Relaxed structures: Pm-3m NiAl(110) on P63cm YInO3(11-20)

12 cells of NiAl(110) on 1 of YInO3(11-20), with [001] along [1-100]; the film is strained by +1.2% and −4.9% in the plane and +2.2% along its normal. The learned potential PET-MAD placed the film on the substrate, for up to three pairs of terminations. DFT then relaxed up to 6 Å on each side of the interface, with the rest of the substrate held and the rest of the film rigid, and the same atoms of each slab alone.

The interface (72 Al, 36 In, 72 Ni, 108 O and 36 Y atoms), relaxed in r2SCAN+rVV10:
324
Lattice="10.8692 0 0 0 12.2627 0 0 0 44.8" pbc="T T F"
O 0.003 7.452 7.256
O 3.74 7.335 7.437
O 7.136 7.335 7.437
O 3.496 11.364 7.399
O 7.379 11.364 7.402
In 3.625 9.353 7.514
In 7.252 9.353 7.517
In 0.004 9.472 7.512
O 0.003 11.475 7.548
O 1.821 2.717 8.434
O 9.054 2.717 8.435
Y 1.85 0.365 8.514
Y 9.022 0.365 8.515
O 5.437 3.824 8.466
Y 5.437 6.116 8.483
Y 1.78 6.651 8.518
Y 9.096 6.65 8.519
O 1.811 9.063 8.561
O 9.068 9.062 8.562
O 5.437 9.694 8.567
Y 5.437 12.053 8.566
O 0.003 5.353 9.231
In 0.002 3.209 9.33
In 3.622 3.263 9.337
In 7.251 3.264 9.336
O 3.848 1.115 9.384
O 7.023 1.116 9.383
O 3.39 5.392 9.515
O 7.483 5.391 9.515
O 0.002 1.055 9.651
O 5.436 7.247 10.372
O 2.003 11.483 10.46
O 8.869 11.484 10.459
O 1.633 7.303 10.642
O 9.24 7.302 10.643
In 5.436 9.348 10.623
In 1.818 9.414 10.613
In 9.053 9.413 10.613
O 5.437 11.43 10.75
O 3.622 2.941 11.526
O 7.247 2.941 11.525
O 0 3.621 11.516
Y 3.629 0.442 11.575
Y 7.241 0.442 11.575
Y 0.001 6.011 11.571
Y 3.612 6.46 11.573
Y 7.259 6.46 11.572
O 3.62 9.001 11.594
O 7.253 9 11.593
O 0.001 9.809 11.59
Y 0.001 12.229 11.579
O 5.435 5.332 12.43
O 1.661 1.151 12.527
O 9.208 1.151 12.527
In 1.812 3.252 12.614
In 5.435 3.252 12.614
In 9.057 3.252 12.614
O 1.97 5.332 12.706
O 8.899 5.332 12.706
O 5.435 1.151 12.788
O 0 7.282 13.486
O 3.464 11.463 13.568
O 7.405 11.463 13.568
O 3.774 7.282 13.747
O 7.096 7.282 13.747
In 0 9.383 13.66
In 3.623 9.383 13.66
In 7.246 9.383 13.66
O 0 11.463 13.843
Y 1.812 0.374 14.706
Y 9.058 0.374 14.706
O 1.812 2.905 14.706
O 9.058 2.905 14.706
O 5.435 3.648 14.706
Y 5.435 6.07 14.706
Y 1.812 6.505 14.706
Y 9.058 6.505 14.706
O 1.812 9.037 14.706
O 9.058 9.037 14.706
O 5.435 9.779 14.706
Y 5.435 12.201 14.706
O 0 5.332 15.568
O 3.774 1.151 15.665
O 7.096 1.151 15.665
In 0 3.252 15.751
In 3.623 3.252 15.752
In 7.246 3.252 15.752
O 3.464 5.332 15.843
O 7.405 5.332 15.843
O 0 1.151 15.925
O 5.435 7.282 16.623
O 1.97 11.463 16.706
O 8.899 11.463 16.706
In 1.812 9.383 16.797
In 5.435 9.383 16.797
In 9.057 9.383 16.797
O 1.661 7.282 16.884
O 9.208 7.282 16.884
O 5.435 11.463 16.981
Y 3.623 0.374 17.843
Y 7.246 0.374 17.843
O 3.623 2.905 17.843
O 7.246 2.905 17.843
O 0 3.648 17.843
Y 0 6.07 17.843
Y 3.623 6.505 17.843
Y 7.246 6.505 17.843
O 3.623 9.037 17.843
O 7.246 9.037 17.843
O 0 9.779 17.843
Y 0 12.201 17.843
O 5.435 5.332 18.706
O 1.661 1.151 18.802
O 9.208 1.151 18.802
In 1.812 3.252 18.889
In 5.435 3.252 18.889
In 9.057 3.252 18.889
O 1.97 5.332 18.981
O 8.899 5.332 18.981
O 5.435 1.151 19.063
O 0 7.282 19.761
O 3.464 11.463 19.843
O 7.405 11.463 19.843
In 0 9.383 19.935
In 3.623 9.383 19.935
In 7.246 9.383 19.935
O 3.787 7.28 20.02
O 7.087 7.284 20.019
O 0.002 11.457 20.098
Y 9.046 0.358 20.949
Y 9.055 6.541 20.941
Y 1.818 0.354 20.953
O 1.834 2.899 20.973
O 9.04 2.896 20.972
O 5.436 3.665 20.978
Y 5.439 6.08 20.992
Y 1.836 6.539 20.96
O 1.822 9.04 21.003
O 9.045 9.059 20.994
O 5.432 9.767 21.035
Y 5.433 12.181 20.957
O 0.015 5.349 21.793
O 3.78 1.145 21.927
O 7.082 1.138 21.91
In 0.002 3.22 21.951
In 3.634 3.261 22.036
In 7.24 3.263 22.029
O 7.408 5.361 22.144
O -0.001 1.085 22.17
O 3.497 5.351 22.194
O 5.421 7.305 22.929
O 2.085 11.445 22.945
O 8.775 11.456 22.941
O 1.744 7.284 23.138
O 9.226 7.32 23.095
In 1.839 9.373 23.162
In 5.413 9.404 23.168
In 9.025 9.394 23.154
O 5.418 11.5 23.264
Y 0.013 6.047 23.943
O -0.001 9.837 23.936
Y 3.6 0.376 24.035
Y 7.247 0.361 24.028
O 10.862 3.621 23.965
Y 10.86 12.06 24.008
O 3.655 2.833 24.09
O 7.216 2.765 24.06
Y 7.322 6.611 24.071
Y 3.617 6.548 24.152
O 7.179 9.058 24.335
O 3.658 9.025 24.351
O 1.581 1.005 25.038
O 9.246 0.989 25.033
O 1.853 5.403 25.128
O 5.748 5.415 25.119
O 8.998 5.404 25.075
In 1.737 3.198 25.164
In 9.104 3.192 25.155
In 5.46 3.263 25.218
O 5.349 0.952 25.642
Al 3.852 9.3 26.205
Al 6.844 9.292 26.199
Al 1.334 0.983 26.89
Al 9.345 0.979 26.887
Al 1.328 5.388 26.94
Al 6.525 5.382 26.945
Al 9.313 5.405 26.909
Al 1.251 9.32 27.111
Al 9.403 9.318 27.129
Al 4.055 1.088 27.179
Al 6.609 1.074 27.16
Ni 5.333 11.019 27.213
Ni 10.777 3.219 27.285
Ni 10.765 7.325 27.313
Ni 2.708 7.407 27.32
Ni 7.928 7.4 27.306
Ni 5.28 7.524 27.254
Ni 2.717 11.238 27.262
Ni 7.947 11.246 27.267
Ni 10.77 11.306 27.328
Ni 7.945 3.199 27.388
Al 3.955 5.297 27.384
Ni 2.645 3.172 27.468
Ni 5.317 3.283 27.613
Ni 10.755 1.147 29.063
Ni 8.028 5.266 29.109
Ni 10.733 5.254 29.109
Ni 2.586 1.14 29.187
Ni 8.06 1.145 29.17
Al 9.376 7.3 29.247
Al 1.268 11.367 29.243
Al 3.987 11.373 29.246
Al 6.66 11.372 29.246
Al 9.381 11.368 29.242
Ni 5.327 1.179 29.255
Al 1.208 3.196 29.33
Al 9.401 3.205 29.282
Ni 2.534 5.258 29.268
Ni 5.358 5.267 29.323
Al 1.247 7.308 29.259
Al 3.973 7.306 29.305
Al 6.655 7.312 29.267
Ni 2.627 9.336 29.287
Ni 5.316 9.341 29.3
Ni 8.013 9.337 29.285
Ni 10.756 9.336 29.274
Al 3.93 3.213 29.45
Al 6.72 3.204 29.432
Al 1.229 1.157 31.278
Al 3.948 1.163 31.321
Al 6.693 1.157 31.319
Al 9.407 1.153 31.269
Al 1.211 5.262 31.312
Al 3.949 5.257 31.338
Al 6.704 5.254 31.332
Al 9.393 5.26 31.261
Ni 2.587 7.296 31.317
Ni 5.328 7.275 31.317
Ni 8.041 7.305 31.31
Ni 10.74 7.313 31.298
Al 1.25 9.343 31.327
Al 3.968 9.34 31.333
Al 6.668 9.343 31.33
Al 9.387 9.345 31.326
Ni 2.602 11.388 31.294
Ni 5.319 11.398 31.299
Ni 8.039 11.381 31.296
Ni 10.755 11.374 31.293
Ni 2.561 3.217 31.397
Ni 5.327 3.208 31.408
Ni 8.074 3.201 31.396
Ni 10.737 3.209 31.367
Ni 2.6 1.162 33.395
Ni 5.318 1.162 33.395
Ni 8.035 1.162 33.395
Ni 10.752 1.162 33.395
Al 1.241 3.207 33.385
Al 3.958 3.207 33.385
Al 6.676 3.207 33.385
Al 9.393 3.207 33.385
Ni 2.6 5.25 33.395
Ni 5.318 5.25 33.395
Ni 8.035 5.25 33.395
Ni 10.752 5.25 33.395
Al 1.241 7.294 33.385
Al 3.958 7.294 33.385
Al 6.676 7.294 33.385
Al 9.393 7.294 33.385
Ni 2.6 9.338 33.395
Ni 5.318 9.338 33.395
Ni 8.035 9.338 33.395
Ni 10.752 9.338 33.395
Al 1.241 11.382 33.385
Al 3.958 11.382 33.385
Al 6.676 11.382 33.385
Al 9.393 11.382 33.385
Ni 2.599 3.206 35.409
Ni 5.316 3.206 35.409
Ni 8.034 3.206 35.409
Ni 10.751 3.206 35.409
Ni 2.599 7.293 35.409
Ni 5.316 7.293 35.409
Ni 8.034 7.293 35.409
Ni 10.751 7.293 35.409
Ni 2.599 11.381 35.409
Ni 5.316 11.381 35.409
Ni 8.034 11.381 35.409
Ni 10.751 11.381 35.409
Al 1.241 1.163 35.455
Al 3.958 1.163 35.455
Al 6.675 1.163 35.455
Al 9.393 1.163 35.455
Al 1.241 5.25 35.455
Al 3.958 5.25 35.455
Al 6.675 5.25 35.455
Al 9.393 5.25 35.455
Al 1.241 9.338 35.455
Al 3.958 9.338 35.455
Al 6.675 9.338 35.455
Al 9.393 9.338 35.455
Ni 2.6 1.165 37.426
Ni 5.317 1.165 37.426
Ni 8.034 1.165 37.426
Ni 10.752 1.165 37.426
Ni 2.6 5.253 37.426
Ni 5.317 5.253 37.426
Ni 8.034 5.253 37.426
Ni 10.752 5.253 37.426
Ni 2.6 9.34 37.426
Ni 5.317 9.34 37.426
Ni 8.034 9.34 37.426
Ni 10.752 9.34 37.426
Al 1.241 3.21 37.571
Al 3.958 3.21 37.571
Al 6.675 3.21 37.571
Al 9.393 3.21 37.571
Al 1.241 7.298 37.571
Al 3.958 7.298 37.571
Al 6.675 7.298 37.571
Al 9.393 7.298 37.571
Al 1.241 11.385 37.571
Al 3.958 11.385 37.571
Al 6.675 11.385 37.571
Al 9.393 11.385 37.571

The strained slab of Pm-3m NiAl(110) alone (72 Al and 72 Ni atoms), relaxed in r2SCAN+rVV10:
144
Lattice="10.8692 0 0 0 12.2627 0 0 0 24" pbc="T T F"
Al 1.249 1.171 6.753
Al 3.966 1.171 6.753
Al 6.683 1.171 6.753
Al 9.401 1.171 6.753
Al 1.249 5.259 6.753
Al 3.966 5.259 6.753
Al 6.683 5.259 6.753
Al 9.401 5.259 6.753
Al 1.249 9.346 6.753
Al 3.966 9.346 6.753
Al 6.683 9.346 6.753
Al 9.401 9.346 6.753
Ni 2.608 3.215 6.947
Ni 5.325 3.215 6.947
Ni 8.042 3.215 6.947
Ni 10.759 3.215 6.947
Ni 2.608 7.302 6.947
Ni 5.325 7.302 6.947
Ni 8.042 7.302 6.947
Ni 10.759 7.302 6.947
Ni 2.608 11.39 6.947
Ni 5.325 11.39 6.947
Ni 8.042 11.39 6.947
Ni 10.759 11.39 6.947
Ni 2.608 1.17 8.913
Ni 5.325 1.17 8.913
Ni 8.042 1.17 8.913
Ni 10.759 1.17 8.913
Al 1.249 3.214 8.909
Al 3.966 3.214 8.909
Al 6.683 3.214 8.909
Al 9.401 3.214 8.909
Ni 2.608 5.258 8.913
Ni 5.325 5.258 8.913
Ni 8.042 5.258 8.913
Ni 10.759 5.258 8.913
Al 1.249 7.302 8.909
Al 3.966 7.302 8.909
Al 6.683 7.302 8.909
Al 9.401 7.302 8.909
Ni 2.608 9.345 8.913
Ni 5.325 9.345 8.913
Ni 8.042 9.345 8.913
Ni 10.759 9.345 8.913
Al 1.249 11.389 8.909
Al 3.966 11.389 8.909
Al 6.683 11.389 8.909
Al 9.401 11.389 8.909
Al 1.249 1.171 10.968
Al 3.966 1.171 10.968
Al 6.684 1.171 10.968
Al 9.401 1.171 10.968
Ni 2.608 3.215 10.959
Ni 5.325 3.215 10.959
Ni 8.042 3.215 10.959
Ni 10.76 3.215 10.959
Al 1.249 5.259 10.968
Al 3.966 5.259 10.968
Al 6.684 5.259 10.968
Al 9.401 5.259 10.968
Ni 2.608 7.302 10.959
Ni 5.325 7.302 10.959
Ni 8.042 7.302 10.959
Ni 10.76 7.302 10.959
Al 1.249 9.346 10.968
Al 3.966 9.346 10.968
Al 6.684 9.346 10.968
Al 9.401 9.346 10.968
Ni 2.608 11.39 10.959
Ni 5.325 11.39 10.959
Ni 8.042 11.39 10.959
Ni 10.76 11.39 10.959
Ni 2.608 1.171 13.033
Ni 5.325 1.171 13.033
Ni 8.043 1.171 13.033
Ni 10.76 1.171 13.033
Al 1.249 3.216 13.023
Al 3.966 3.216 13.023
Al 6.683 3.216 13.023
Al 9.401 3.216 13.023
Ni 2.608 5.259 13.033
Ni 5.325 5.259 13.033
Ni 8.043 5.259 13.033
Ni 10.76 5.259 13.033
Al 1.249 7.303 13.023
Al 3.966 7.303 13.023
Al 6.683 7.303 13.023
Al 9.401 7.303 13.023
Ni 2.608 9.346 13.033
Ni 5.325 9.346 13.033
Ni 8.043 9.346 13.033
Ni 10.76 9.346 13.033
Al 1.249 11.391 13.023
Al 3.966 11.391 13.023
Al 6.683 11.391 13.023
Al 9.401 11.391 13.023
Ni 2.607 3.215 15.047
Ni 5.324 3.215 15.047
Ni 8.041 3.215 15.047
Ni 10.759 3.215 15.047
Ni 2.607 7.302 15.047
Ni 5.324 7.302 15.047
Ni 8.041 7.302 15.047
Ni 10.759 7.302 15.047
Ni 2.607 11.39 15.047
Ni 5.324 11.39 15.047
Ni 8.041 11.39 15.047
Ni 10.759 11.39 15.047
Al 1.248 1.171 15.093
Al 3.966 1.171 15.093
Al 6.683 1.171 15.093
Al 9.4 1.171 15.093
Al 1.248 5.259 15.093
Al 3.966 5.259 15.093
Al 6.683 5.259 15.093
Al 9.4 5.259 15.093
Al 1.248 9.347 15.093
Al 3.966 9.347 15.093
Al 6.683 9.347 15.093
Al 9.4 9.347 15.093
Ni 2.607 1.174 17.064
Ni 5.325 1.174 17.064
Ni 8.042 1.174 17.064
Ni 10.759 1.174 17.064
Ni 2.607 5.261 17.064
Ni 5.325 5.261 17.064
Ni 8.042 5.261 17.064
Ni 10.759 5.261 17.064
Ni 2.607 9.349 17.064
Ni 5.325 9.349 17.064
Ni 8.042 9.349 17.064
Ni 10.759 9.349 17.064
Al 1.248 3.219 17.209
Al 3.966 3.219 17.209
Al 6.683 3.219 17.209
Al 9.4 3.219 17.209
Al 1.248 7.307 17.209
Al 3.966 7.307 17.209
Al 6.683 7.307 17.209
Al 9.4 7.307 17.209
Al 1.248 11.394 17.209
Al 3.966 11.394 17.209
Al 6.683 11.394 17.209
Al 9.4 11.394 17.209
